Relaxed structures: Au5Zn8 with Ni on 4 of 10 Au sites and Sn on 2 of 16 Zn sites

The cell and atoms relaxed within their starting symmetry. The learned potential PET-MAD chose the sites of any additives.

The crystal (Au6Ni4Sn2Zn14), relaxed in r2SCAN:
{"group": "Cm", "cell": {"a": 9.197, "b": 12.97, "c": 7.842, "beta": 125.05}, "sites": [["Au", "2a", 0.3622, 0, 0.9497], ["Au", "2a", 0.3885, 0, 0.3779], ["Au", "4b", 0.3068, 0.3124, 0.9817], ["Au", "4b", 0.3144, 0.3236, 0.5869], ["Ni", "2a", 0.0017, 0, 0.686], ["Ni", "2a", 0.1695, 0.5, 0.0122], ["Ni", "4b", 0.1645, 0.1652, 0.3388], ["Sn", "4b", 0.1259, 0.1316, 0.9889], ["Zn", "2a", 0.1577, 0.5, 0.351], ["Zn", "2a", 0.2009, 0, 0.5418], ["Zn", "2a", 0.2379, 0.5, 0.7344], ["Zn", "2a", 0.4876, 0.5, 0.1428], ["Zn", "4b", 0.0703, 0.3313, 0.1085], ["Zn", "4b", 0.181, 0.1731, 0.6831], ["Zn", "4b", 0.3982, 0.398, 0.3448], ["Zn", "4b", 0.458, 0.2, 0.3653], ["Zn", "4b", 0.4779, 0.124, 0.704]]}
